Relaxed structures: Ta(110) on YF3(010) (β-YF3 structure)

The metal film is strained to fit the substrate, and the learned potential PET-MAD placed it. DFT then relaxed the substrate's upper half and the film's two nearest planes, with the rest of the film rigid.

The substrate's slab alone (72 F and 24 Y atoms), relaxed in r2SCAN+rVV10:
96
Lattice="4.3468 6.3644 0 -8.6937 6.3644 0 0 0 33.4375" pbc="T T F"
F -0.607 1.011 5.5
F -1.57 4.194 5.5
F 2.777 4.194 5.5
F -4.954 7.376 5.5
F -0.607 7.376 5.5
F -1.57 10.558 5.5
F -3.895 3.318 6.714
F 0.452 3.318 6.714
F -6.976 6.5 6.714
F -2.629 6.5 6.714
F 1.718 6.5 6.714
F -3.895 9.683 6.714
Y -1.827 2.38 6.757
Y -4.697 5.563 6.757
Y -0.35 5.563 6.757
Y -6.174 8.745 6.757
Y -1.827 8.745 6.757
Y -4.697 11.927 6.757
F -0.559 1.054 8.074
F -1.617 4.236 8.074
F 2.73 4.236 8.074
F -4.906 7.418 8.074
F -0.559 7.418 8.074
F -1.617 10.6 8.074
F -2.703 2.139 8.891
F -3.82 5.321 8.892
F 0.527 5.321 8.892
F -7.05 8.503 8.891
F -2.703 8.503 8.891
F -3.82 11.685 8.892
Y 0.281 0.831 10.19
F -0.378 3.042 10.198
Y -2.457 4.013 10.191
Y 1.89 4.013 10.191
F -6.144 6.225 10.197
F -1.797 6.225 10.197
F 2.55 6.225 10.197
Y -4.066 7.196 10.19
Y 0.281 7.196 10.19
F -4.725 9.407 10.198
F -0.378 9.407 10.198
Y -2.457 10.378 10.191
F -2.687 2.126 11.468
F -3.833 5.308 11.468
F 0.514 5.308 11.468
F -7.034 8.49 11.468
F -2.687 8.49 11.468
F -3.833 11.672 11.468
F -0.514 1.056 12.332
F -1.66 4.239 12.332
F 2.687 4.238 12.332
F -4.861 7.421 12.332
F -0.514 7.421 12.332
F -1.66 10.603 12.332
Y -1.892 2.349 13.607
F -3.97 3.32 13.6
F 0.376 3.32 13.6
Y -4.63 5.531 13.607
Y -0.283 5.531 13.607
F -6.898 6.502 13.6
F -2.551 6.502 13.6
F 1.796 6.502 13.6
Y -6.239 8.713 13.607
Y -1.892 8.713 13.607
F -3.971 9.684 13.6
Y -4.63 11.895 13.607
F -0.529 1.04 14.906
F -1.647 4.222 14.906
F 2.7 4.222 14.906
F -4.876 7.404 14.906
F -0.53 7.404 14.906
F -1.647 10.586 14.906
F -2.733 2.123 15.72
F -3.791 5.306 15.72
F 0.556 5.306 15.72
F -7.08 8.488 15.72
F -2.733 8.488 15.72
F -3.791 11.67 15.72
Y 0.347 0.795 17.037
Y -2.524 3.978 17.036
Y 1.823 3.978 17.036
Y -4 7.16 17.037
Y 0.347 7.16 17.037
Y -2.524 10.342 17.036
F -0.456 3.04 17.08
F -6.068 6.222 17.08
F -1.721 6.222 17.08
F 2.625 6.222 17.08
F -4.803 9.405 17.08
F -0.456 9.405 17.08
F -2.781 2.165 18.293
F -3.743 5.347 18.293
F 0.603 5.347 18.293
F -7.128 8.529 18.293
F -2.781 8.529 18.293
F -3.743 11.711 18.293

The strained film alone (48 Ta atoms), relaxed in r2SCAN+rVV10:
48
Lattice="4.3468 6.3644 0 -8.6937 6.3644 0 0 0 33.4375" pbc="T T F"
Ta -0.053 3.027 20.376
Ta -2.226 4.618 20.376
Ta 0.671 5.679 20.376
Ta -4.4 6.209 20.376
Ta 3.569 6.739 20.376
Ta -1.502 7.27 20.376
Ta -6.573 7.8 20.376
Ta 1.396 8.331 20.376
Ta -3.675 8.861 20.376
Ta -0.778 9.922 20.376
Ta -5.849 10.452 20.376
Ta -2.951 11.513 20.376
Ta -1.502 2.497 22.796
Ta 1.396 3.558 22.796
Ta -3.675 4.088 22.796
Ta -0.778 5.149 22.796
Ta -5.849 5.679 22.796
Ta 2.12 6.209 22.796
Ta -2.951 6.74 22.796
Ta -8.022 7.27 22.796
Ta -0.053 7.8 22.796
Ta -5.124 8.331 22.796
Ta -2.227 9.392 22.796
Ta -4.4 10.983 22.796
Ta -0.053 3.03 25.239
Ta -2.227 4.621 25.239
Ta 0.671 5.681 25.239
Ta -4.4 6.212 25.239
Ta 3.569 6.742 25.239
Ta -1.502 7.273 25.239
Ta -6.573 7.803 25.239
Ta 1.396 8.333 25.239
Ta -3.676 8.864 25.239
Ta -0.778 9.924 25.239
Ta -5.849 10.455 25.239
Ta -2.951 11.515 25.239
Ta -1.502 2.499 27.569
Ta 1.396 3.56 27.569
Ta -3.676 4.09 27.569
Ta -0.778 5.151 27.569
Ta -5.849 5.681 27.569
Ta 2.12 6.212 27.569
Ta -2.951 6.742 27.569
Ta -8.022 7.273 27.569
Ta -0.053 7.803 27.569
Ta -5.125 8.333 27.569
Ta -2.227 9.394 27.569
Ta -4.4 10.985 27.569
